Relaxed structures: Pmn21 AgCu2PS4(010) on Pm-3m PbTiO3(100)

2 cells of AgCu2PS4(010) on 6 of PbTiO3(100), with [100] along [010]; the film is strained by +3.7% and −4.1% in the plane and −0.1% along its normal. The learned potential PET-MAD placed the film on the substrate, for up to three pairs of terminations. DFT then relaxed up to 6 Å on each side of the interface, with the rest of the substrate held and the rest of the film rigid, and the same atoms of each slab alone.

The interface (12 Ag, 24 Cu, 90 O, 12 P, 30 Pb, 48 S and 30 Ti atoms), relaxed in r2SCAN+rVV10:
246
Lattice="7.8592 0 0 0 11.7887 0 0 0 50.4" pbc="T T F"
Pb 0.438 0.048 6.841
Pb 4.368 0.048 6.841
O 1.829 1.958 6.826
O 5.758 1.958 6.826
Pb 0.438 3.977 6.841
Pb 4.368 3.977 6.841
O 1.829 5.888 6.826
O 5.758 5.888 6.826
Pb 0.438 7.907 6.841
Pb 4.368 7.907 6.841
O 1.829 9.817 6.826
O 5.758 9.817 6.826
O 3.89 1.934 8.747
O 7.82 1.934 8.747
Ti 2.093 1.986 8.7
Ti 6.023 1.986 8.7
O 1.842 3.921 8.709
O 5.772 3.921 8.709
Ti 2.093 5.916 8.7
O 3.89 5.864 8.747
Ti 6.023 5.916 8.7
O 7.82 5.864 8.747
O 1.842 7.851 8.709
O 5.772 7.851 8.709
Ti 2.093 9.846 8.7
O 3.89 9.793 8.747
Ti 6.023 9.846 8.7
O 7.82 9.793 8.747
O 1.842 11.78 8.709
O 5.772 11.78 8.709
O 1.879 1.951 10.723
O 5.808 1.951 10.723
O 1.879 5.88 10.723
O 5.808 5.88 10.723
O 1.879 9.81 10.723
O 5.808 9.81 10.723
Pb 0.21 0.032 10.755
Pb 4.139 0.032 10.755
Pb 0.21 3.962 10.755
Pb 4.139 3.962 10.755
Pb 0.21 7.891 10.755
Pb 4.139 7.891 10.755
O 1.965 0 12.683
O 5.894 0 12.683
O 0 1.965 12.683
Ti 1.965 1.965 12.683
O 3.93 1.965 12.683
Ti 5.894 1.965 12.683
O 1.965 3.93 12.683
O 5.894 3.93 12.683
O 0 5.894 12.683
Ti 1.965 5.894 12.683
O 3.93 5.894 12.683
Ti 5.894 5.894 12.683
O 1.965 7.859 12.683
O 5.894 7.859 12.683
O 0 9.824 12.683
Ti 1.965 9.824 12.683
O 3.93 9.824 12.683
Ti 5.894 9.824 12.683
Pb 0 0 14.648
Pb 3.93 0 14.648
O 1.965 1.965 14.648
O 5.894 1.965 14.648
Pb 0 3.93 14.648
Pb 3.93 3.93 14.648
O 1.965 5.894 14.648
O 5.894 5.894 14.648
Pb 0 7.859 14.648
Pb 3.93 7.859 14.648
O 1.965 9.824 14.648
O 5.894 9.824 14.648
O 1.965 0 16.613
O 5.894 0 16.613
O 0 1.965 16.613
Ti 1.965 1.965 16.613
O 3.93 1.965 16.613
Ti 5.894 1.965 16.613
O 1.965 3.93 16.613
O 5.894 3.93 16.613
O 0 5.894 16.613
Ti 1.965 5.894 16.613
O 3.93 5.894 16.613
Ti 5.894 5.894 16.613
O 1.965 7.859 16.613
O 5.894 7.859 16.613
O 0 9.824 16.613
Ti 1.965 9.824 16.613
O 3.93 9.824 16.613
Ti 5.894 9.824 16.613
Pb 0 0 18.578
Pb 3.93 0 18.578
O 1.965 1.965 18.578
O 5.894 1.965 18.578
Pb 0 3.93 18.578
Pb 3.93 3.93 18.578
O 1.965 5.894 18.578
O 5.894 5.894 18.578
Pb 0 7.859 18.578
Pb 3.93 7.859 18.578
O 1.965 9.824 18.578
O 5.894 9.824 18.578
O 0.031 1.919 20.422
O 3.966 1.931 20.549
Ti 1.892 2.039 20.493
Ti 5.828 2.04 20.488
O 1.999 3.917 20.534
O 5.948 3.924 20.539
O 0.042 5.884 20.529
O 3.969 5.899 20.543
Ti 1.905 5.961 20.518
Ti 5.819 5.959 20.516
O 2.01 7.837 20.5
O 5.969 7.839 20.49
O 0.04 9.775 20.547
Ti 5.821 9.848 20.512
Ti 1.914 9.864 20.511
O 1.999 11.739 20.534
O 3.963 9.769 20.556
O 5.959 11.737 20.551
Pb 7.744 0.014 22.449
O 6.109 1.913 22.439
O 1.837 1.893 22.462
O 6 9.675 22.547
Pb 3.82 0.061 22.64
Pb 7.774 4.074 22.593
O 1.958 6.005 22.582
O 6.011 6.018 22.564
Pb 7.761 7.954 22.576
O 1.967 9.684 22.571
Pb 3.838 4.012 22.724
Pb 3.8 7.945 22.695
O 3.995 1.981 24.219
Ti 5.862 2.014 24.237
O 5.959 3.882 24.24
O 5.908 -0.001 24.299
Ti 1.81 1.993 24.279
O 1.998 3.869 24.289
O 2.054 0.013 24.364
Ti 1.855 5.921 24.446
O 3.996 5.855 24.427
Ti 5.826 5.945 24.425
O 3.994 9.787 24.399
Ti 1.853 9.948 24.438
Ti 5.81 9.947 24.411
O 0.026 1.93 24.628
O 0.056 5.801 24.606
O 0.057 9.852 24.594
O 2.011 7.808 24.769
O 5.987 7.806 24.774
Cu 2.079 8.065 26.722
Cu 6.047 8.054 26.735
S 5.691 4.708 26.948
S 2.275 4.752 27.012
S 5.753 10.346 27.037
S 2.259 10.339 27.067
S 4.006 1.422 27.218
Cu 2.181 2.588 27.542
Cu 5.852 2.557 27.531
S 4.046 7.44 27.69
P 4.008 11.149 27.737
P 4.005 5.424 27.899
Ag 0.066 11.298 27.898
S 0.117 7.874 27.961
S 0.087 1.972 28.121
Ag 7.849 5.407 28.085
Ag 4.023 2.298 29.689
S 4.025 10.928 29.816
S 4.03 4.81 29.888
P 0.096 8.332 30.016
Ag 4.023 8.427 30.029
P 0.091 2.45 30.163
S 0.095 10.378 30.319
S 0.102 4.488 30.436
Cu 2.107 5.41 30.9
Cu 5.954 5.409 30.903
Cu 2.064 11.266 30.902
Cu 5.984 11.265 30.91
S 1.815 1.724 31.031
S 6.228 1.727 31.037
S 1.793 7.629 31.002
S 6.256 7.631 31.005
S 2.338 4.657 33.063
S 5.74 4.667 33.078
S 2.338 10.551 33.063
S 5.74 10.562 33.078
Cu 2.022 2.424 33.206
Cu 6.028 2.43 33.213
Cu 2.022 8.319 33.206
Cu 6.028 8.324 33.213
S 4.013 1.542 33.778
S 4.013 7.437 33.778
P 4.029 5.387 33.994
P 4.029 11.281 33.994
Ag 0.115 5.356 34.178
Ag 0.115 11.25 34.178
S 0.09 1.95 34.325
S 0.09 7.845 34.325
S 4.021 4.895 36.014
S 4.021 10.79 36.014
Ag 4.047 2.409 36.164
Ag 4.047 8.304 36.164
P 0.103 2.437 36.345
P 0.103 8.332 36.345
S 0.085 4.487 36.564
S 0.085 10.381 36.564
Cu 2.1 5.375 37.125
Cu 5.951 5.369 37.133
Cu 2.1 11.269 37.125
Cu 5.951 11.263 37.133
S 1.813 1.718 37.263
S 6.271 1.707 37.278
S 1.813 7.613 37.263
S 6.271 7.601 37.278
S 2.3 4.646 39.282
S 5.746 4.64 39.284
S 2.3 10.54 39.282
S 5.746 10.535 39.284
Cu 2.006 2.401 39.46
Cu 6.054 2.399 39.471
Cu 2.006 8.296 39.46
Cu 6.054 8.293 39.471
S 4.029 1.52 39.969
S 4.029 7.415 39.969
P 4.023 5.362 40.164
P 4.023 11.256 40.164
S 0.102 1.977 40.608
Ag 0.091 5.351 40.565
S 0.102 7.872 40.608
Ag 0.091 11.246 40.565
S 4.024 4.789 42.17
S 4.024 10.684 42.17
Ag 4.038 2.245 42.441
Ag 4.038 8.139 42.441
P 0.104 2.421 42.683
Cu 2.01 5.573 42.743
Cu 6.036 5.575 42.746
P 0.104 8.315 42.683
Cu 2.01 11.467 42.743
Cu 6.036 11.469 42.746
S 0.096 4.473 43.033
S 0.096 10.368 43.033
S 1.79 1.716 43.609
S 6.281 1.714 43.612
S 1.79 7.61 43.609
S 6.281 7.608 43.612

The strained slab of Pmn21 AgCu2PS4(010) alone (12 Ag, 24 Cu, 12 P and 48 S atoms), relaxed in r2SCAN+rVV10:
96
Lattice="7.8592 0 0 0 11.7887 0 0 0 30.24" pbc="T T F"
S 5.609 4.608 6.689
S 5.587 10.503 6.673
S 2.2 4.674 6.84
S 2.178 10.571 6.857
S 3.99 1.489 7.305
S 4.001 7.384 7.306
Cu 2.112 2.583 7.57
Cu 5.892 2.58 7.577
Cu 2.123 8.475 7.573
Cu 5.903 8.486 7.576
P 3.949 5.322 7.671
P 3.933 11.216 7.669
Ag 7.702 5.245 7.946
Ag 7.648 11.137 7.967
S 0.072 1.853 8.147
S 0.078 7.751 8.148
S 4.03 4.894 9.741
S 4.033 10.787 9.739
Ag 4.011 2.363 9.764
Ag 4.018 8.258 9.765
P 0.086 2.405 10.155
P 0.089 8.299 10.157
S 0.107 4.454 10.375
S 0.113 10.347 10.384
Cu 2.126 5.342 10.874
Cu 5.948 5.347 10.87
Cu 2.132 11.238 10.875
Cu 5.951 11.242 10.867
S 1.813 1.689 11.037
S 6.213 1.7 11.042
S 1.818 7.583 11.037
S 6.217 7.593 11.043
S 2.343 4.639 13.057
S 5.746 4.649 13.072
S 2.343 10.533 13.057
S 5.746 10.543 13.072
Cu 2.027 2.406 13.2
Cu 6.034 2.412 13.207
Cu 2.027 8.301 13.2
Cu 6.034 8.306 13.207
S 4.019 1.524 13.772
S 4.019 7.418 13.772
P 4.035 5.369 13.988
P 4.035 11.263 13.988
Ag 0.12 5.337 14.172
Ag 0.12 11.232 14.172
S 0.096 1.932 14.319
S 0.096 7.826 14.319
S 4.027 4.877 16.008
S 4.027 10.771 16.008
Ag 4.052 2.391 16.158
Ag 4.052 8.285 16.158
P 0.109 2.419 16.339
P 0.109 8.313 16.339
S 0.091 4.469 16.558
S 0.091 10.363 16.558
Cu 2.105 5.356 17.12
Cu 5.956 5.35 17.127
Cu 5.956 11.245 17.127
Cu 2.105 11.251 17.12
S 1.818 1.7 17.257
S 6.277 1.688 17.272
S 1.818 7.594 17.257
S 6.277 7.583 17.272
S 2.306 4.627 19.276
S 5.752 4.622 19.278
S 2.306 10.522 19.276
S 5.752 10.517 19.278
Cu 2.012 2.383 19.454
Cu 6.059 2.381 19.465
Cu 2.012 8.277 19.454
Cu 6.059 8.275 19.465
S 4.034 1.502 19.963
S 4.034 7.396 19.963
P 4.028 5.343 20.158
P 4.028 11.238 20.158
S 0.107 1.959 20.602
Ag 0.096 5.333 20.559
S 0.107 7.854 20.602
Ag 0.096 11.227 20.559
S 4.029 4.771 22.164
S 4.029 10.666 22.164
Ag 4.043 2.226 22.435
Ag 4.043 8.121 22.435
P 0.11 2.403 22.677
Cu 2.016 5.554 22.738
Cu 6.042 5.557 22.741
P 0.11 8.297 22.677
Cu 2.016 11.449 22.738
Cu 6.042 11.451 22.741
S 0.101 4.455 23.027
S 0.101 10.349 23.027
S 1.795 1.698 23.603
S 6.286 1.695 23.606
S 1.795 7.592 23.603
S 6.286 7.59 23.606

The interface (12 Ag, 24 Cu, 90 O, 12 P, 30 Pb, 48 S and 30 Ti atoms), relaxed in r2SCAN+rVV10:
246
Lattice="7.8592 0 0 0 11.7887 0 0 0 50.4" pbc="T T F"
O 2.028 0.051 6.505
O 5.957 0.051 6.505
O 0.057 2.022 6.501
O 3.987 2.022 6.501
O 2.028 3.98 6.505
O 5.957 3.98 6.505
O 0.057 5.951 6.501
O 3.987 5.951 6.501
O 2.028 7.91 6.505
O 5.957 7.91 6.505
O 0.057 9.881 6.501
O 3.987 9.881 6.501
Ti 1.885 1.895 6.645
Ti 5.815 1.895 6.645
Ti 1.885 5.824 6.645
Ti 5.815 5.824 6.645
Ti 1.885 9.754 6.645
Ti 5.815 9.754 6.645
Pb 3.807 3.828 8.337
Pb 7.737 3.828 8.337
Pb 3.807 7.758 8.337
Pb 7.737 7.758 8.337
Pb 3.807 11.688 8.337
Pb 7.737 11.688 8.337
O 2.018 2.011 8.47
O 5.947 2.011 8.47
O 2.018 5.941 8.47
O 5.947 5.941 8.47
O 2.018 9.871 8.47
O 5.947 9.871 8.47
O 2.021 0.035 10.47
O 5.951 0.035 10.47
Ti 1.895 1.903 10.49
Ti 5.824 1.903 10.49
O 0.043 2.012 10.468
O 3.972 2.012 10.468
O 2.021 3.965 10.47
O 5.951 3.965 10.47
Ti 1.895 5.833 10.49
Ti 5.824 5.833 10.49
O 0.043 5.941 10.468
O 3.972 5.941 10.468
O 2.021 7.894 10.47
O 5.951 7.894 10.47
Ti 1.895 9.762 10.49
Ti 5.824 9.762 10.49
O 0.043 9.871 10.468
O 3.972 9.871 10.468
Pb 0 0 12.41
Pb 3.93 0 12.41
O 1.965 1.965 12.41
O 5.894 1.965 12.41
Pb 0 3.93 12.41
Pb 3.93 3.93 12.41
O 1.965 5.894 12.41
O 5.894 5.894 12.41
Pb 0 7.859 12.41
Pb 3.93 7.859 12.41
O 1.965 9.824 12.41
O 5.894 9.824 12.41
O 1.965 0 14.375
O 5.894 0 14.375
O 0 1.965 14.375
Ti 1.965 1.965 14.375
O 3.93 1.965 14.375
Ti 5.894 1.965 14.375
O 1.965 3.93 14.375
O 5.894 3.93 14.375
O 0 5.894 14.375
Ti 1.965 5.894 14.375
O 3.93 5.894 14.375
Ti 5.894 5.894 14.375
O 1.965 7.859 14.375
O 5.894 7.859 14.375
O 0 9.824 14.375
Ti 1.965 9.824 14.375
O 3.93 9.824 14.375
Ti 5.894 9.824 14.375
Pb 0 0 16.34
Pb 3.93 0 16.34
O 1.965 1.965 16.34
O 5.894 1.965 16.34
Pb 0 3.93 16.34
Pb 3.93 3.93 16.34
O 1.965 5.894 16.34
O 5.894 5.894 16.34
Pb 0 7.859 16.34
Pb 3.93 7.859 16.34
O 1.965 9.824 16.34
O 5.894 9.824 16.34
O 1.965 0 18.305
O 5.894 0 18.305
O 0 1.965 18.305
Ti 1.965 1.965 18.305
O 3.93 1.965 18.305
Ti 5.894 1.965 18.305
O 1.965 3.93 18.305
O 5.894 3.93 18.305
O 0 5.894 18.305
Ti 1.965 5.894 18.305
O 3.93 5.894 18.305
Ti 5.894 5.894 18.305
O 1.965 7.859 18.305
O 5.894 7.859 18.305
O 0 9.824 18.305
Ti 1.965 9.824 18.305
O 3.93 9.824 18.305
Ti 5.894 9.824 18.305
Pb 0.095 0.117 20.229
Pb 4.078 0.126 20.218
Pb 0.128 4.053 20.204
Pb 4.069 4.062 20.235
Pb 0.113 8 20.223
Pb 4.057 7.97 20.216
O 1.888 1.905 20.259
O 5.862 1.887 20.272
O 5.853 5.846 20.251
O 1.879 5.852 20.265
O 1.924 9.761 20.275
O 5.827 9.787 20.278
O 3.897 1.732 22.2
Ti 2.032 2.016 22.244
O 1.875 3.864 22.237
O 5.803 3.919 22.235
O 3.885 5.744 22.16
O 5.621 7.816 22.2
O 7.815 9.527 22.203
O 1.679 11.759 22.204
Ti 5.983 2.05 22.338
O 7.819 5.879 22.309
Ti 2.054 6.014 22.283
Ti 5.947 5.968 22.271
O 2.041 7.861 22.34
Ti 2.059 9.909 22.285
Ti 5.977 9.911 22.31
O 6 11.744 22.347
O 7.833 1.987 22.364
O 3.906 9.933 22.374
Pb 0.246 4.169 24.014
Pb 4.068 4.206 24.084
O 1.981 5.697 24.132
Pb 4.266 7.988 24.123
O 1.703 9.933 24.149
Pb 0.33 0.205 24.169
Pb 4.076 0.368 24.168
O 2.034 1.779 24.156
O 5.687 1.982 24.177
O 5.678 5.913 24.15
Pb 0.19 8.233 24.181
O 5.992 9.546 24.192
S 4.004 9.835 27.015
S 0.828 3.929 27.131
S 0.583 9.868 27.236
S 4.237 3.963 27.29
S 2.379 0.781 27.61
S 2.459 6.687 27.655
Cu 4.349 7.805 27.847
Cu 4.274 1.827 27.871
Cu 0.49 1.867 27.861
Cu 0.558 7.742 27.854
P 2.348 10.517 28.024
P 2.491 4.643 28.097
Ag 6.56 4.584 28.284
Ag 6.089 10.449 28.252
S 6.332 1.164 28.473
S 6.359 7.078 28.466
Ag 2.397 1.665 30.069
Ag 2.438 7.589 30.085
S 2.437 10.115 30.096
S 2.421 4.206 30.151
P 6.337 1.73 30.483
P 6.358 7.634 30.48
S 6.338 3.779 30.713
S 6.37 9.682 30.698
Cu 0.482 4.686 31.209
Cu 4.342 4.689 31.237
Cu 0.522 10.572 31.214
Cu 4.359 10.574 31.209
S 0.208 1.022 31.37
S 4.607 1.03 31.372
S 0.227 6.926 31.366
S 4.63 6.927 31.373
S 0.735 3.969 33.395
S 4.137 3.979 33.411
S 0.735 9.863 33.395
S 4.137 9.873 33.411
Cu 0.419 1.736 33.539
Cu 4.426 1.742 33.545
Cu 0.419 7.631 33.539
Cu 4.426 7.636 33.545
S 2.41 0.854 34.111
S 2.41 6.748 34.111
P 2.426 4.699 34.327
P 2.426 10.593 34.327
Ag 6.371 4.668 34.511
Ag 6.371 10.562 34.511
S 6.347 1.262 34.657
S 6.347 7.156 34.657
S 2.419 4.207 36.346
S 2.419 10.101 36.346
Ag 2.444 1.721 36.496
Ag 2.444 7.615 36.496
P 6.36 1.749 36.678
P 6.36 7.643 36.678
S 6.342 3.799 36.897
S 6.342 9.693 36.897
Cu 0.497 4.686 37.458
Cu 4.348 4.681 37.466
Cu 0.497 10.581 37.458
Cu 4.348 10.575 37.466
S 0.21 1.03 37.595
S 4.669 1.018 37.611
S 0.21 6.925 37.595
S 4.669 6.913 37.611
S 0.698 3.957 39.615
S 4.143 3.952 39.617
S 4.143 9.847 39.617
S 0.698 9.852 39.615
Cu 0.403 1.713 39.793
Cu 4.451 1.711 39.804
Cu 0.403 7.607 39.793
Cu 4.451 7.605 39.804
S 2.426 0.832 40.302
S 2.426 6.726 40.302
P 2.42 4.673 40.496
P 2.42 10.568 40.496
S 6.358 1.289 40.941
Ag 6.347 4.663 40.897
S 6.358 7.184 40.941
Ag 6.347 10.557 40.897
S 2.421 4.101 42.502
S 2.421 9.996 42.502
Ag 2.435 1.556 42.773
Ag 2.435 7.451 42.773
P 6.361 1.733 43.016
P 6.361 7.627 43.016
Cu 0.407 4.884 43.076
Cu 4.434 4.887 43.079
Cu 0.407 10.779 43.076
Cu 4.434 10.781 43.079
S 6.352 3.785 43.365
S 6.352 9.679 43.365
S 0.187 1.028 43.941
S 4.678 1.025 43.944
S 0.187 6.922 43.941
S 4.678 6.92 43.944
